Relaxed structures: Ru(0001) on MoC(10−11) (tungsten carbide structure)

The metal film is strained to fit the substrate, and the learned potential PET-MAD placed it. DFT then relaxed the substrate's upper half and the film's two nearest planes, with the rest of the film rigid.

The substrate's slab alone (40 C and 40 Mo atoms), relaxed in r2SCAN+rVV10:
80
Lattice="-4.9606 -8.1363 0 9.1352 -2.7121 0 0 0 27.305" pbc="T T F"
C -3.956 -7.75 5.5
C 0.089 -7.75 5.5
C 4.135 -7.75 5.5
C -0.954 -5.038 5.5
C 3.091 -5.038 5.5
C 7.137 -5.038 5.5
C 2.048 -2.326 5.5
C 6.093 -2.326 5.5
Mo 3.301 -9.629 5.747
Mo -1.789 -6.916 5.747
Mo 2.257 -6.916 5.747
Mo 6.303 -6.916 5.747
Mo 1.213 -4.204 5.747
Mo 5.259 -4.204 5.747
Mo 0.17 -1.492 5.747
Mo 4.215 -1.492 5.747
C -1.738 -8.454 7.317
C 2.307 -8.454 7.317
C -2.782 -5.742 7.317
C 1.264 -5.742 7.317
C 5.309 -5.742 7.317
C 0.22 -3.03 7.317
C 4.266 -3.03 7.317
C 8.312 -3.03 7.317
Mo -3.783 -7.683 7.6
Mo 0.263 -7.683 7.6
Mo 4.309 -7.683 7.6
Mo -0.781 -4.971 7.6
Mo 3.265 -4.971 7.6
Mo 7.311 -4.971 7.6
Mo 2.221 -2.259 7.6
Mo 6.267 -2.259 7.6
C 0.322 -9.217 9.179
C 4.368 -9.217 9.179
C -0.722 -6.505 9.179
C 3.324 -6.505 9.179
C -1.765 -3.793 9.179
C 2.28 -3.793 9.179
C 6.326 -3.793 9.179
C 1.237 -1.081 9.179
Mo -1.682 -8.432 9.493
Mo 2.364 -8.432 9.493
Mo -2.726 -5.72 9.493
Mo 1.32 -5.72 9.493
Mo 5.366 -5.72 9.493
Mo 0.276 -3.008 9.493
Mo 4.322 -3.008 9.493
Mo 8.368 -3.008 9.493
C 2.416 -9.968 11.086
C -2.673 -7.256 11.086
C 1.373 -7.256 11.086
C 5.418 -7.256 11.086
C 0.329 -4.544 11.086
C 4.375 -4.544 11.086
C -0.715 -1.832 11.086
C 3.331 -1.832 11.086
Mo 0.386 -9.192 11.363
Mo 4.432 -9.192 11.363
Mo -0.657 -6.48 11.363
Mo 3.389 -6.48 11.363
Mo -1.701 -3.768 11.363
Mo 2.345 -3.768 11.363
Mo 6.391 -3.768 11.363
Mo 1.301 -1.056 11.363
C -4.648 -8.016 12.938
C -0.603 -8.016 12.938
C 3.443 -8.016 12.938
C -1.646 -5.304 12.938
C 2.399 -5.304 12.938
C 6.445 -5.304 12.938
C 1.356 -2.592 12.938
C 5.402 -2.592 12.938
Mo 2.491 -9.939 13.157
Mo -2.598 -7.227 13.157
Mo 1.448 -7.227 13.157
Mo 5.493 -7.227 13.157
Mo 0.404 -4.515 13.157
Mo 4.45 -4.515 13.157
Mo -0.64 -1.803 13.157
Mo 3.406 -1.803 13.157

The strained film alone (56 Ru atoms), relaxed in r2SCAN+rVV10:
56
Lattice="-4.9606 -8.1363 0 9.1352 -2.7121 0 0 0 27.305" pbc="T T F"
Ru 4.415 -9.884 15.508
Ru -0.152 -8.528 15.508
Ru 2.514 -7.947 15.508
Ru 5.18 -7.365 15.508
Ru -2.054 -6.591 15.508
Ru 0.612 -6.009 15.508
Ru 3.279 -5.428 15.508
Ru 5.945 -4.847 15.508
Ru -1.289 -4.072 15.508
Ru 1.377 -3.491 15.508
Ru 4.043 -2.91 15.508
Ru 6.71 -2.329 15.508
Ru -0.524 -1.554 15.508
Ru 2.142 -0.973 15.508
Ru 1.346 -8.97 17.564
Ru 4.012 -8.389 17.564
Ru -3.222 -7.614 17.564
Ru -0.556 -7.033 17.564
Ru 2.111 -6.451 17.564
Ru 4.777 -5.87 17.564
Ru 7.443 -5.289 17.564
Ru -2.457 -5.095 17.564
Ru 0.209 -4.514 17.564
Ru 2.875 -3.933 17.564
Ru 5.542 -3.352 17.564
Ru 8.208 -2.771 17.564
Ru 0.974 -1.996 17.564
Ru 3.64 -1.415 17.564
Ru 4.412 -9.885 19.692
Ru -0.155 -8.529 19.692
Ru 2.511 -7.947 19.692
Ru 5.177 -7.366 19.692
Ru -2.056 -6.591 19.692
Ru 0.61 -6.01 19.692
Ru 3.276 -5.429 19.692
Ru 5.942 -4.848 19.692
Ru -1.292 -4.073 19.692
Ru 1.375 -3.492 19.692
Ru 4.041 -2.911 19.692
Ru 6.707 -2.329 19.692
Ru -0.527 -1.555 19.692
Ru 2.139 -0.973 19.692
Ru 1.367 -8.981 21.82
Ru 4.034 -8.399 21.82
Ru -3.2 -7.625 21.82
Ru -0.534 -7.043 21.82
Ru 2.132 -6.462 21.82
Ru 4.798 -5.881 21.82
Ru 7.465 -5.3 21.82
Ru -2.435 -5.106 21.82
Ru 0.231 -4.525 21.82
Ru 2.897 -3.944 21.82
Ru 5.563 -3.363 21.82
Ru 8.229 -2.782 21.82
Ru 0.996 -2.007 21.82
Ru 3.662 -1.426 21.82
